Relaxed structures from a DFT study of the aqueous cleavage of the Sc-O bond of Sc(OH)F(H2O)-OSc(OH)2(H2O) (a cluster model of Sc2O3) by HCl; 3 further explicit waters, its parts already together

They can include metastable forms and fragments. Learned potentials proposed many of the starting structures.

The reactants' complex (1 Cl, 1 F, 14 H, 9 O and 2 Sc atoms, singlet), relaxed in B3LYP-D4 in a continuum of water:
27
pbc="F F F"
O 1.497 1.985 1.575
Sc 1.098 1.756 -0.568
O 2.5 2.969 -1.167
O -0.783 2.291 -0.183
O 1.356 -0.283 -0.238
Sc 0.049 -1.39 0.959
O 0.233 -0.063 2.462
O -0.291 -2.626 -0.901
F 1.224 -2.803 1.57
Cl -1.773 -0.855 -2.946
O -1.636 -2.516 1.896
O 0.557 1.155 -2.623
O -1.68 -0.194 0.153
H 2.425 1.95 1.855
H 2.616 3.913 -0.993
H -0.992 2.893 0.545
H -0.724 -3.489 -0.806
H -0.493 0.151 3.064
H -0.76 -2.164 -1.643
H -0.194 0.517 -2.759
H 1.017 1.206 2.041
H -2.544 -2.355 1.59
H -1.566 -3.472 2.045
H 0.449 1.849 -3.294
H 1.756 -0.788 -0.962
H -1.898 -0.421 -0.779
H -1.445 0.782 0.107

The products' complex (1 Cl, 1 F, 14 H, 9 O and 2 Sc atoms, singlet), relaxed in B3LYP-D4 in a continuum of water:
27
pbc="F F F"
O -0.425 2.465 3.327
Sc -0.425 1.015 1.991
O -1.893 0.007 3.363
O -1.829 0.837 0.561
O 0.855 -0.525 2.001
Sc 0.978 -0.724 -2.182
O 1.914 0.79 -1.254
O -0.245 -2.539 -2.843
F 2.528 -1.776 -2.678
Cl 0.659 0.321 -4.432
O 0.755 -1.736 -0.264
O 0.88 2.102 0.654
O -1.017 0.1 -1.747
H 0.268 3.137 3.379
H -2.235 -0.868 3.121
H -2.749 0.599 0.743
H -1.185 -2.392 -3.034
H -1.67 -0.047 4.307
H 0.092 -3.07 -3.582
H 0.615 2.975 0.328
H 2.88 0.831 -1.225
H 0.114 -2.457 -0.174
H 0.813 -1.266 0.643
H 1.313 1.593 -0.136
H 1.755 -0.48 2.351
H -1.363 0.388 -0.823
H -1.385 0.719 -2.394

An intermediate (1 Cl, 1 F, 14 H, 9 O and 2 Sc atoms, singlet), relaxed in B3LYP-D4 in a continuum of water:
27
pbc="F F F"
O -3.297 1.413 1.374
Sc -1.482 0.845 0.953
O 0.246 1.596 1.628
O -1.356 -0.67 2.522
O -1.058 -0.685 -0.371
Sc 0.699 -1.864 -0.361
O 1.77 0.127 0.103
O 0.821 -1.165 -2.526
F -0.155 -3.477 -1.015
Cl 3.051 -2.716 -0.577
O 0.938 1.527 -2.091
O -1.301 2.236 -0.762
O 0.48 -2.196 1.626
H 1.444 1.199 -1.31
H 0.476 1.555 2.567
H 1.292 0.713 0.781
H -0.62 -1.34 2.243
H 2.694 0.051 0.385
H 1.54 -1.522 -3.07
H 1.507 2.174 -2.536
H 1.248 -2.203 2.213
H -3.639 1.982 2.077
H 0.875 -0.183 -2.609
H -2.06 2.327 -1.358
H -0.507 2.06 -1.337
H -2.155 -1.187 2.704
H -1.45 -0.596 -1.253

An intermediate (1 Cl, 1 F, 14 H, 9 O and 2 Sc atoms, singlet), relaxed in B3LYP-D4 in a continuum of water:
27
pbc="F F F"
O 0.365 2.28 1.356
Sc -0.972 1.717 -0.047
O -2.185 0.562 1.034
O -1.86 3.401 -0.495
O 0.769 0.268 -0.651
Sc 0.354 -2.083 -0.633
O -0.841 -1.624 1.128
O -1.172 -1.598 -1.826
F 0.144 -3.98 -0.46
Cl 2.165 -2.143 -2.336
O 2.346 0.638 1.433
O -1.5 0.926 -2.034
O 1.955 -2.038 0.98
H 1.117 0.485 -1.533
H -3.111 0.427 0.786
H -0.414 -1.673 1.996
H -1.823 4.202 0.046
H -1.426 -0.786 1.13
H -1.578 -2.214 -2.452
H 1.644 1.358 1.577
H 2.192 -1.125 1.277
H 0.118 2.884 2.071
H 3.2 1.086 1.345
H -1.442 -0.097 -2.052
H -2.363 1.177 -2.396
H 2.794 -2.476 0.768
H 1.524 0.426 -0.011

A reactant or product on its own (1 Cl, 1 F, 3 H, 2 O and 1 Sc atoms, singlet), relaxed in B3LYP-D4 in a continuum of water:
8
pbc="F F F"
O 1.747 -0.188 -0.713
Sc 0.233 0.556 0.173
O -1.227 -1.003 0.224
F -0.442 2.095 -0.701
Cl 0.807 1.125 2.43
H 2.222 0.074 -1.515
H -1.177 -1.796 -0.337
H -2.164 -0.862 0.439
